Relaxed structures from a DFT study of PCl3 adsorbed on bare Co(0001)

They can include metastable forms and reference structures, such as a clean host or a free molecule. Learned potentials proposed many of the starting structures, and made any amorphous part.

A slab (3 Cl, 64 Co and 1 P atoms, net moment 115.3 μB), relaxed in r2SCAN+rVV10 with the first 32 atoms held:
68
Lattice="9.8533 0 0 -4.9267 8.5332 0 0 0 27" pbc="T T F"
Co 0 1.422 5
Co 2.463 1.422 5
Co 4.927 1.422 5
Co 7.39 1.422 5
Co -1.232 3.555 5
Co 1.232 3.555 5
Co 3.695 3.555 5
Co 6.158 3.555 5
Co -2.463 5.689 5
Co 0 5.689 5
Co 2.463 5.689 5
Co 4.927 5.689 5
Co -3.695 7.822 5
Co -1.232 7.822 5
Co 1.232 7.822 5
Co 3.695 7.822 5
Co 1.232 0.711 7.001
Co 3.695 0.711 7.001
Co 6.158 0.711 7.001
Co 8.622 0.711 7.001
Co 0 2.844 7.001
Co 2.463 2.844 7.001
Co 4.927 2.844 7.001
Co 7.39 2.844 7.001
Co -1.232 4.978 7.001
Co 1.232 4.978 7.001
Co 3.695 4.978 7.001
Co 6.158 4.978 7.001
Co -2.463 7.111 7.001
Co 0 7.111 7.001
Co 2.463 7.111 7.001
Co 4.927 7.111 7.001
Co -0.039 1.445 9.062
Co 2.425 1.44 9.091
Co 4.872 1.441 9.076
Co 7.344 1.451 9.055
Co -1.279 3.581 9.055
Co 1.184 3.58 9.057
Co 3.646 3.583 9.053
Co 6.113 3.582 9.053
Co -2.506 5.727 9.075
Co -0.046 5.716 9.052
Co 2.414 5.718 9.055
Co 4.878 5.718 9.053
Co -3.729 7.847 9.091
Co 1.185 7.849 9.052
Co -1.291 7.857 9.09
Co 3.65 7.852 9.057
Co 6.137 0.728 10.97
Co 8.574 0.735 10.984
Co 1.15 0.758 11.049
Co -0.045 2.874 10.984
Co 2.416 2.898 10.982
Co 4.892 2.88 10.97
Co 7.354 2.866 10.983
Co -1.257 4.988 10.97
Co 1.193 5.002 10.978
Co 3.649 5.005 10.974
Co 6.111 4.99 10.969
Co -0.026 7.126 10.969
Co 2.424 7.133 10.978
Co 4.857 7.126 10.982
Co 3.69 0.75 11.067
Co -2.498 7.097 11.067
P 1.706 0.437 12.98
Cl 3.62 1.156 13.634
Cl -2.88 6.955 13.635
Cl 0.601 1.074 14.618

A slab (3 Cl, 64 Co and 1 P atoms, net moment 115.6 μB), relaxed in r2SCAN+rVV10 with the first 32 atoms held:
68
Lattice="9.8533 0 0 -4.9267 8.5332 0 0 0 27" pbc="T T F"
Co 0 1.422 5
Co 2.463 1.422 5
Co 4.927 1.422 5
Co 7.39 1.422 5
Co -1.232 3.555 5
Co 1.232 3.555 5
Co 3.695 3.555 5
Co 6.158 3.555 5
Co -2.463 5.689 5
Co 0 5.689 5
Co 2.463 5.689 5
Co 4.927 5.689 5
Co -3.695 7.822 5
Co -1.232 7.822 5
Co 1.232 7.822 5
Co 3.695 7.822 5
Co 1.232 0.711 7.001
Co 3.695 0.711 7.001
Co 6.158 0.711 7.001
Co 8.622 0.711 7.001
Co 0 2.844 7.001
Co 2.463 2.844 7.001
Co 4.927 2.844 7.001
Co 7.39 2.844 7.001
Co -1.232 4.978 7.001
Co 1.232 4.978 7.001
Co 3.695 4.978 7.001
Co 6.158 4.978 7.001
Co -2.463 7.111 7.001
Co 0 7.111 7.001
Co 2.463 7.111 7.001
Co 4.927 7.111 7.001
Co 4.89 1.45 9.045
Co 7.366 1.431 9.043
Co -1.26 3.562 9.048
Co -0.028 5.703 9.029
Co 2.439 5.694 9.044
Co -1.266 7.844 9.025
Co 3.666 7.85 9.037
Co -3.732 7.851 9.049
Co -0.026 1.445 9.093
Co 2.426 1.438 9.057
Co 1.194 3.572 9.06
Co 3.675 3.578 9.073
Co 6.123 3.582 9.114
Co -2.519 5.693 9.072
Co 4.902 5.698 9.113
Co 1.193 7.834 9.064
Co -1.249 4.997 10.943
Co -2.482 7.131 10.943
Co 1.245 0.714 11.035
Co 3.664 0.719 10.958
Co 6.12 0.739 10.992
Co 8.57 0.711 11.01
Co 4.872 2.813 11.046
Co 7.394 2.837 10.974
Co -0.02 2.903 11.034
Co 2.461 2.875 10.952
Co 1.198 5 10.967
Co 3.617 4.995 11.048
Co -0.105 7.086 10.997
Co 2.455 7.11 10.982
Co 4.899 7.161 10.971
Co 6.176 5.016 11.218
P 1.139 7.772 12.614
Cl -0.017 1.446 12.845
Cl 6.268 3.234 12.889
Cl 4.701 5.988 12.893

A slab (3 Cl, 64 Co and 1 P atoms, net moment 103.2 μB), relaxed in rev-vdW-DF2 with the first 32 atoms held:
68
Lattice="9.8918 0 0 -4.9459 8.5665 0 0 0 27.1053" pbc="T T F"
Co 0 1.428 5.019
Co 2.473 1.428 5.019
Co 4.946 1.428 5.019
Co 7.419 1.428 5.019
Co -1.237 3.569 5.019
Co 1.237 3.569 5.019
Co 3.709 3.569 5.019
Co 6.182 3.569 5.019
Co -2.473 5.711 5.019
Co 0 5.711 5.019
Co 2.473 5.711 5.019
Co 4.946 5.711 5.019
Co -3.709 7.853 5.019
Co -1.237 7.853 5.019
Co 1.237 7.853 5.019
Co 3.709 7.853 5.019
Co 1.237 0.714 7.028
Co 3.709 0.714 7.028
Co 6.182 0.714 7.028
Co 8.656 0.714 7.028
Co 0 2.855 7.028
Co 2.473 2.855 7.028
Co 4.946 2.855 7.028
Co 7.419 2.855 7.028
Co -1.237 4.997 7.028
Co 1.237 4.997 7.028
Co 3.709 4.997 7.028
Co 6.182 4.997 7.028
Co -2.473 7.139 7.028
Co 0 7.139 7.028
Co 2.473 7.139 7.028
Co 4.946 7.139 7.028
Co 0.015 1.412 9.085
Co 2.471 1.417 9.079
Co 4.955 1.425 9.066
Co 7.431 1.424 9.063
Co -1.23 3.563 9.063
Co 1.243 3.564 9.064
Co 3.717 3.564 9.067
Co 6.192 3.563 9.072
Co -2.466 5.707 9.062
Co 0.007 5.706 9.063
Co 2.48 5.709 9.068
Co 4.955 5.706 9.063
Co -1.227 7.848 9.062
Co 1.244 7.848 9.066
Co -3.701 7.859 9.076
Co 3.715 7.851 9.064
Co 3.734 0.708 11
Co 6.173 0.71 11.009
Co 0.002 2.876 10.995
Co 2.487 2.867 11.001
Co 4.95 2.854 11.012
Co 7.414 2.865 11.012
Co -1.232 4.997 11.004
Co 1.238 4.995 11.006
Co 3.715 4.992 11.009
Co 6.187 4.997 11.007
Co -2.458 7.123 10.998
Co 0.006 7.133 11.007
Co 2.468 7.122 11.011
Co 4.95 7.115 10.992
Co 1.27 0.713 11.091
Co 8.631 0.71 11.062
P 8.885 0.697 13.093
Cl 1.146 0.798 13.567
Cl 3.461 7.628 14.306
Cl 8.238 2.234 14.351

A slab (3 Cl, 64 Co and 1 P atoms, net moment 105.4 μB), relaxed in vdW-DF2 with the first 32 atoms held:
68
Lattice="10.2031 0 0 -5.1016 8.8362 0 0 0 27.9585" pbc="T T F"
Co 0 1.472 5.178
Co 2.55 1.472 5.178
Co 5.102 1.472 5.178
Co 7.652 1.472 5.178
Co -1.276 3.681 5.178
Co 1.276 3.681 5.178
Co 3.826 3.681 5.178
Co 6.377 3.681 5.178
Co -2.55 5.891 5.178
Co 0 5.891 5.178
Co 2.55 5.891 5.178
Co 5.102 5.891 5.178
Co -3.826 8.1 5.178
Co -1.276 8.1 5.178
Co 1.276 8.1 5.178
Co 3.826 8.1 5.178
Co 1.276 0.736 7.249
Co 3.826 0.736 7.249
Co 6.377 0.736 7.249
Co 8.928 0.736 7.249
Co 0 2.945 7.249
Co 2.55 2.945 7.249
Co 5.102 2.945 7.249
Co 7.652 2.945 7.249
Co -1.276 5.155 7.249
Co 1.276 5.155 7.249
Co 3.826 5.155 7.249
Co 6.377 5.155 7.249
Co -2.55 7.363 7.249
Co 0 7.363 7.249
Co 2.55 7.363 7.249
Co 5.102 7.363 7.249
Co 0.001 1.454 9.374
Co 2.561 1.464 9.357
Co 5.116 1.467 9.352
Co 7.679 1.46 9.375
Co -1.264 3.674 9.352
Co 1.288 3.672 9.351
Co 3.839 3.674 9.359
Co 6.392 3.671 9.359
Co -2.538 5.883 9.352
Co 0.012 5.882 9.352
Co 2.565 5.886 9.357
Co 5.113 5.883 9.351
Co -3.811 8.092 9.351
Co -1.261 8.092 9.352
Co 1.289 8.09 9.352
Co 3.837 8.107 9.374
Co 6.367 0.729 11.339
Co 0.018 2.956 11.337
Co -1.265 5.153 11.348
Co 5.124 7.341 11.337
Co -2.536 7.354 11.349
Co 0.005 7.356 11.349
Co 1.306 0.729 11.356
Co 3.841 0.729 11.352
Co 2.563 2.943 11.354
Co 5.106 2.94 11.356
Co 7.652 2.957 11.357
Co 1.281 5.145 11.351
Co 3.838 5.144 11.354
Co 6.385 5.154 11.352
Co 2.55 7.341 11.355
Co 8.937 0.731 11.507
P 8.942 0.726 13.652
Cl 0.624 0.681 14.682
Cl 8.041 2.378 14.687
Cl 2.861 7.954 14.686

The free adsorbate (3 Cl and 1 P atoms), relaxed in rev-vdW-DF2:
4
pbc="F F F"
P 0.057 -0.349 0.619
Cl -1.373 -1.019 -0.724
Cl 1.731 -0.3 -0.603
Cl -0.415 1.668 0.708

The free adsorbate (3 Cl and 1 P atoms), relaxed in vdW-DF2:
4
pbc="F F F"
P 0.058 -0.353 0.623
Cl -1.403 -1.041 -0.735
Cl 1.768 -0.306 -0.612
Cl -0.423 1.7 0.724

A slab (3 Cl, 64 Co and 1 P atoms, net moment 103.1 μB), relaxed in rev-vdW-DF2 with the first 32 atoms held:
68
Lattice="9.8918 0 0 -4.9459 8.5665 0 0 0 27.1053" pbc="T T F"
Co 0 1.428 5.019
Co 2.473 1.428 5.019
Co 4.946 1.428 5.019
Co 7.419 1.428 5.019
Co -1.237 3.569 5.019
Co 1.237 3.569 5.019
Co 3.709 3.569 5.019
Co 6.182 3.569 5.019
Co -2.473 5.711 5.019
Co 0 5.711 5.019
Co 2.473 5.711 5.019
Co 4.946 5.711 5.019
Co -3.709 7.853 5.019
Co -1.237 7.853 5.019
Co 1.237 7.853 5.019
Co 3.709 7.853 5.019
Co 1.237 0.714 7.028
Co 3.709 0.714 7.028
Co 6.182 0.714 7.028
Co 8.656 0.714 7.028
Co 0 2.855 7.028
Co 2.473 2.855 7.028
Co 4.946 2.855 7.028
Co 7.419 2.855 7.028
Co -1.237 4.997 7.028
Co 1.237 4.997 7.028
Co 3.709 4.997 7.028
Co 6.182 4.997 7.028
Co -2.473 7.139 7.028
Co 0 7.139 7.028
Co 2.473 7.139 7.028
Co 4.946 7.139 7.028
Co -0.001 1.439 9.041
Co 4.955 1.429 9.028
Co -2.47 5.7 9.049
Co 2.476 1.436 9.078
Co 7.418 1.434 9.058
Co -1.235 3.564 9.092
Co 1.239 3.573 9.082
Co 3.701 3.577 9.065
Co 6.188 3.569 9.069
Co -0.002 5.706 9.063
Co 2.469 5.714 9.086
Co 4.947 5.709 9.075
Co -3.717 7.848 9.061
Co 1.245 7.849 9.057
Co 3.708 7.845 9.071
Co -1.236 7.855 9.056
Co 1.221 0.697 11.014
Co 3.749 0.731 11.03
Co 6.173 0.716 10.984
Co 8.664 0.738 10.97
Co 0.006 2.822 11.033
Co 4.925 2.834 10.966
Co -1.253 5.027 11.027
Co 1.206 5.018 11.028
Co 3.728 4.992 11.027
Co 6.189 4.997 11.01
Co -2.467 7.148 11.007
Co -0.003 7.15 10.993
Co 2.453 7.165 11.05
Co 4.949 7.155 11.048
Co 7.407 2.829 11.053
Co 2.49 2.851 11.075
P 2.509 0.008 12.649
Cl 1.186 3.647 12.883
Cl 7.38 4.267 12.872
Cl 3.683 6.421 12.875

A slab (3 Cl, 64 Co and 1 P atoms, net moment 105.5 μB), relaxed in vdW-DF2 with the first 32 atoms held:
68
Lattice="10.2031 0 0 -5.1016 8.8362 0 0 0 27.9585" pbc="T T F"
Co 0 1.472 5.178
Co 2.55 1.472 5.178
Co 5.102 1.472 5.178
Co 7.652 1.472 5.178
Co -1.276 3.681 5.178
Co 1.276 3.681 5.178
Co 3.826 3.681 5.178
Co 6.377 3.681 5.178
Co -2.55 5.891 5.178
Co 0 5.891 5.178
Co 2.55 5.891 5.178
Co 5.102 5.891 5.178
Co -3.826 8.1 5.178
Co -1.276 8.1 5.178
Co 1.276 8.1 5.178
Co 3.826 8.1 5.178
Co 1.276 0.736 7.249
Co 3.826 0.736 7.249
Co 6.377 0.736 7.249
Co 8.928 0.736 7.249
Co 0 2.945 7.249
Co 2.55 2.945 7.249
Co 5.102 2.945 7.249
Co 7.652 2.945 7.249
Co -1.276 5.155 7.249
Co 1.276 5.155 7.249
Co 3.826 5.155 7.249
Co 6.377 5.155 7.249
Co -2.55 7.363 7.249
Co 0 7.363 7.249
Co 2.55 7.363 7.249
Co 5.102 7.363 7.249
Co 0.007 1.483 9.325
Co 5.111 1.467 9.311
Co 7.655 1.48 9.343
Co 3.818 3.69 9.348
Co -2.545 5.878 9.339
Co 0.003 5.88 9.345
Co -1.274 8.102 9.346
Co 1.292 8.092 9.338
Co 2.558 1.476 9.38
Co -1.27 3.672 9.391
Co 1.282 3.684 9.371
Co 6.387 3.679 9.361
Co 2.549 5.891 9.386
Co 5.107 5.885 9.363
Co -3.828 8.091 9.355
Co 3.827 8.087 9.357
Co 6.37 0.736 11.324
Co 8.937 0.767 11.301
Co 5.073 2.916 11.297
Co 0.005 7.371 11.319
Co 1.253 0.709 11.381
Co 3.873 0.75 11.409
Co 0.006 2.896 11.377
Co 2.585 2.943 11.418
Co 7.637 2.907 11.412
Co 3.857 5.144 11.374
Co 6.385 5.15 11.355
Co -1.294 5.195 11.369
Co 1.233 5.182 11.375
Co -2.537 7.378 11.37
Co 2.526 7.395 11.403
Co 5.102 7.38 11.385
P 2.578 0.01 13.043
Cl 1.222 3.772 13.319
Cl 7.61 4.385 13.323
Cl 3.798 6.626 13.323
